Relaxed structures: InAs0.875Sb0.125/InAs0.1875P0.5Sb0.3125 on InAs0.875Sb0.125(001)

Each layer is strained to the substrate's lattice, and an alloy is one quasirandom cell.

Bulk InAs0.1875P0.5Sb0.3125, strained in its (001) plane (3 As, 16 In, 8 P and 5 Sb atoms), relaxed in r2SCAN+rVV10:
32
Lattice="8.6847 0 0 0 8.6847 0 0 0 12.1749" pbc="T T T"
In 4.406 0.144 0.849
In 8.612 0.088 0.915
In 4.334 4.205 0.896
In 0.014 4.258 0.96
As 2.196 0.046 2.332
P 6.479 0.059 2.348
P 2.203 4.277 2.335
P 6.487 4.292 2.336
In 2.302 6.444 3.713
In 6.395 6.524 3.673
In 6.502 2.167 3.819
In 2.179 2.224 3.862
P 4.355 2.183 5.242
P 8.669 2.193 5.23
P 4.362 6.494 5.245
Sb 8.677 6.502 5.273
In 4.288 0.014 6.638
In 4.449 4.318 6.689
In 0.094 0.171 6.774
In 8.54 4.18 6.822
Sb 6.493 0.04 8.334
As 2.227 0.115 8.309
P 6.46 4.23 8.307
Sb 2.189 4.295 8.325
In 6.511 6.331 9.743
In 2.168 6.643 9.793
In 6.447 2.278 10.005
In 2.238 2.119 10.061
P 4.361 2.191 11.508
As 8.668 2.188 11.497
Sb 4.358 6.503 11.483
Sb 8.664 6.5 11.483

A superlattice of the two layers (25 As, 48 In, 14 P and 9 Sb atoms), relaxed in r2SCAN:
96
Lattice="8.6847 0 0 0 8.6847 0 0 0 36.6924" pbc="T T T"
In 4.267 4.357 0.609
In 0.095 4.211 0.745
In 4.337 8.676 0.685
In 8.684 0.12 0.82
As 2.206 0.014 2.282
As 6.475 0.019 2.284
As 2.219 4.329 2.287
Sb 6.483 4.336 2.292
In 2.227 2.167 3.825
In 2.172 6.519 3.805
In 6.46 2.087 3.911
In 6.516 6.61 3.891
As 0.019 2.158 5.313
As 4.322 2.156 5.443
As 0.022 6.53 5.374
As 4.324 6.53 5.383
In 0.014 0.032 6.874
In 0.002 4.313 6.853
In 4.344 4.36 6.92
In 4.33 8.668 6.944
As 2.146 0.021 8.418
As 6.54 0.019 8.42
As 2.148 4.324 8.416
As 6.541 4.323 8.417
In 2.085 6.527 9.885
In 6.61 6.512 9.908
In 2.166 2.158 9.969
In 6.52 2.171 9.99
As 4.327 2.142 11.512
As 0.016 2.153 11.513
As 0.02 6.537 11.51
Sb 4.333 6.527 11.517
In 0.085 4.346 12.992
In 0.007 0.003 13.084
In 4.24 4.24 13.093
In 4.343 0.085 13.179
As 2.146 0.016 14.665
As 6.544 0.018 14.663
As 2.132 4.328 14.665
Sb 6.536 4.331 14.65
In 2.125 2.169 16.21
In 2.17 6.518 16.187
In 6.563 2.092 16.285
In 6.51 6.599 16.259
As 4.328 2.161 17.692
As 4.324 6.526 17.746
As 0.019 2.157 17.82
As 0.013 6.525 17.755
In 4.338 0.032 19.24
In 4.356 4.312 19.227
In 8.673 4.362 19.299
In 8.676 8.661 19.316
P 6.478 0.015 20.682
P 2.203 4.325 20.672
P 6.485 4.334 20.705
As 2.197 0.005 20.79
In 6.5 2.157 22.145
In 6.394 6.534 22.089
In 2.18 2.257 22.213
In 2.304 6.414 22.161
P 4.361 2.189 23.609
P 8.664 2.198 23.597
P 4.371 6.49 23.675
Sb 8.67 6.499 23.702
In 4.287 0.03 25.045
In 4.455 4.304 25.101
In 0.092 0.188 25.176
In 8.537 4.164 25.23
As 2.223 0.123 26.728
P 6.463 4.222 26.726
Sb 2.189 4.291 26.746
Sb 6.493 0.046 26.754
In 6.511 6.324 28.167
In 2.166 6.647 28.223
In 6.448 2.284 28.438
In 2.236 2.119 28.498
P 4.365 2.199 29.948
As 8.663 2.196 29.943
Sb 4.362 6.495 29.923
Sb 8.659 6.491 29.926
In 4.439 0.149 31.462
In 8.579 0.09 31.53
In 4.319 4.2 31.539
In 0.022 4.254 31.607
As 2.196 0.06 32.89
P 6.477 0.066 33.023
P 2.201 4.267 33.015
P 6.482 4.278 32.984
In 2.297 6.506 34.309
In 6.384 6.5 34.333
In 2.178 2.156 34.508
In 6.502 2.186 34.522
P 0.011 2.149 35.936
P 4.328 2.158 35.941
Sb 0.011 6.526 35.894
P 4.325 6.529 35.878
